Relaxed point defects in PmHCl2 (R3m)

Each is one defect in a periodic cell, named by the atoms that it adds and removes. Nearby atoms may have rearranged, and its site needn't be the most stable one. Unless it was free, the lattice is the bulk crystal's, which may come from another functional.

Ca in place of one Pm atom (CaCl24H12Pm11, charge -1), relaxed in r2SCAN+rVV10:
48
Lattice="-7.7355 2.2331 -6.476 -1.9339 -7.8157 -6.476 -9.6694 1.1165 6.476" pbc="T T T"
Cl -9.676 -3.354 -8.253
Cl -13.54 -3.347 -8.248
H -13.542 -5.578 -6.472
H -9.673 -5.583 -6.479
H -5.813 -5.577 -6.479
Pm -15.505 -4.463 -6.472
Pm -11.607 -4.458 -6.478
Pm -7.733 -4.464 -6.483
Pm -3.859 -4.486 -6.476
H -15.461 -2.226 -6.47
H -11.6 -2.23 -6.478
H -7.739 -2.246 -6.479
Pm -9.652 -1.088 -6.481
Pm -5.818 -1.092 -6.477
Cl -7.743 -6.699 -4.705
Cl -3.904 -6.679 -4.7
Cl -9.672 -3.355 -4.706
Cl -5.812 -3.351 -4.704
Cl -17.374 -3.329 -4.695
Cl -13.532 -3.345 -4.701
Cl -11.618 -0.007 -4.698
Cl -7.739 -0.039 -4.699
Cl -13.57 -5.559 -1.779
Cl -9.636 -5.559 -1.777
Cl -15.473 -2.23 -1.774
Cl -11.601 -2.212 -1.779
Cl -7.735 -2.232 -1.771
Cl -3.886 -2.241 -1.783
Cl -17.405 1.078 -1.781
Cl -13.519 1.113 -1.779
Cl -9.67 1.12 -1.774
Cl -5.812 1.115 -1.778
Ca -11.603 -6.697 -0.003
H -11.604 -4.425 -0.002
Pm -9.686 -3.376 0.005
Pm -5.801 -3.348 -0.001
H -13.541 -1.115 0.001
H -9.669 -1.115 0.004
H -5.797 -1.113 -0.002
H -1.967 -1.132 -0.007
Pm -11.608 -0.001 0.003
Pm -7.734 -0.004 -0.002
Pm -3.837 0.006 -0.004
H -15.438 2.217 -0.001
Cl -11.606 -2.214 1.781
Cl -7.728 -2.227 1.775
Cl -13.524 1.108 1.78
Cl -9.665 1.123 1.773

Ca in place of one Pm atom (CaCl24H12Pm11, charge +1), loosely relaxed in r2SCAN+rVV10:
48
Lattice="-7.7355 2.2331 -6.476 -1.9339 -7.8157 -6.476 -9.6694 1.1165 6.476" pbc="T T T"
Cl -9.607 -3.391 -8.28
Cl -13.41 -3.294 -8.249
H -8.979 0.876 -6.605
H -13.457 -5.555 -6.459
H -9.618 -5.587 -6.461
H -5.765 -5.54 -6.465
Pm -11.521 -4.483 -6.468
Pm -7.697 -4.482 -6.471
Pm -15.27 -4.329 -6.463
H -7.667 -2.293 -6.476
H -15.349 -2.156 -6.464
H -11.52 -2.241 -6.475
Pm -9.573 -1.284 -6.491
Pm -5.753 -1.235 -6.478
Pm -13.442 -1.057 -6.469
Cl -3.839 -6.749 -4.75
Cl -11.412 0.066 -4.767
Cl -7.599 0.077 -4.822
Cl -7.706 -6.67 -4.676
Cl -17.257 -3.396 -4.738
Cl -9.605 -3.37 -4.673
Cl -5.738 -3.373 -4.694
Cl -13.404 -3.289 -4.685
Cl -15.401 -2.268 -1.769
Cl -11.531 -2.176 -1.769
Cl -7.659 -2.195 -1.767
Cl -9.634 1.123 -1.766
Cl -5.785 1.143 -1.779
Cl -13.523 -5.607 -1.733
Cl -9.514 -5.627 -1.719
Cl -3.71 -2.167 -1.728
Cl -17.225 1.169 -1.698
Cl -13.591 1.223 -1.684
H -1.962 -1.111 -0.154
Ca -11.467 -6.434 0.002
H -11.5 -4.343 0.008
Pm -13.437 -3.354 0.009
Pm -9.586 -3.312 0.012
H -13.468 -1.116 0.013
H -9.621 -1.091 0.023
H -5.756 -1.074 0.015
Pm -11.556 0.021 0.019
Pm -7.713 0.016 0.018
Pm -3.928 0.119 0.007
Cl -13.614 1.221 1.704
Cl -11.533 -2.189 1.801
Cl -7.652 -2.204 1.791
Cl -9.633 1.132 1.798

Ca in place of one Pm atom (CaCl46H23Pm22, atomic moments summing to 0.7 μB), relaxed in r2SCAN+rVV10:
92
Lattice="0 2.2331 12.952 11.6033 -2.2331 6.476 9.6694 10.0488 0" pbc="T T T"
Cl 1.97 1.14 1.761
Cl 7.752 4.457 1.775
Cl 9.676 7.791 1.755
Cl 3.859 2.238 4.702
Cl 7.727 2.24 4.705
Cl 11.613 2.218 4.71
Cl 5.802 5.585 4.705
Cl 9.676 5.58 4.705
Cl 13.546 5.58 4.705
Cl 11.602 8.934 4.701
Cl 15.455 8.943 4.703
H 3.863 0.002 6.478
H 7.708 0.021 6.478
H 11.612 0.022 6.483
Pm 1.929 1.117 6.476
Pm 5.788 1.128 6.475
Pm 9.655 1.117 6.478
Pm 13.565 1.116 6.478
H 5.799 3.357 6.477
H 9.67 3.356 6.478
H 13.556 3.36 6.48
Pm 3.867 4.467 6.477
Pm 7.739 4.47 6.475
Pm 11.61 4.457 6.476
Pm 15.49 4.477 6.475
H 7.738 6.7 6.478
H 11.607 6.693 6.478
H 15.469 6.705 6.477
H 19.335 6.701 6.473
Pm 9.673 7.816 6.474
Pm 13.528 7.817 6.475
Pm 17.395 7.85 6.476
H 9.67 10.046 6.477
Cl 9.639 -1.1 8.232
Cl 7.725 2.24 8.249
Cl 11.612 2.219 8.246
Cl 15.493 2.246 8.248
Cl 5.803 5.586 8.248
Cl 9.676 5.582 8.247
Cl 13.546 5.582 8.247
Cl 17.439 5.599 8.238
Cl 7.738 8.931 8.248
Cl 3.861 2.237 8.253
Cl 11.602 8.934 8.252
Cl 15.454 8.944 8.25
Cl 7.733 -0.001 11.18
Cl 11.604 -0.001 11.179
Cl 9.68 3.339 11.176
Cl 13.539 3.348 11.178
Cl 1.97 3.371 11.196
Cl 5.82 3.353 11.183
Cl 7.751 6.687 11.176
Cl 11.609 6.686 11.178
Cl 15.472 6.702 11.179
Cl 19.34 6.7 11.18
Cl 9.677 10.023 11.194
Cl 13.523 10.061 11.186
Pm 7.772 8.913 12.95
H 11.626 11.161 12.95
H 5.813 1.119 12.952
H 9.673 1.114 12.952
H 13.54 1.118 12.952
Ca 0.017 2.248 12.951
Pm 7.75 2.231 12.954
Pm 11.609 2.227 12.955
Pm 3.878 2.26 12.954
H 3.906 4.488 12.956
H 7.747 4.462 12.953
H 11.612 4.46 12.951
H 15.474 4.469 12.952
Pm 5.821 5.588 12.953
Pm 9.68 5.566 12.952
Pm 13.542 5.579 12.953
Pm 17.408 5.587 12.951
H 5.816 7.82 12.951
H 9.679 7.78 12.95
H 13.543 7.811 12.951
H 17.402 7.819 12.953
Pm 11.589 8.914 12.952
Pm 15.465 8.937 12.952
Pm 19.342 8.931 12.952
Cl 11.604 -0.002 14.728
Cl 9.68 3.342 14.73
Cl 5.82 3.353 14.725
Cl 13.541 3.35 14.727
Cl 11.609 6.685 14.728
Cl 15.473 6.704 14.725
Cl 17.404 10.046 14.725
Cl 13.524 10.058 14.718
Cl 9.64 1.136 17.675
Cl 15.492 4.477 17.658
Cl 17.438 7.83 17.666
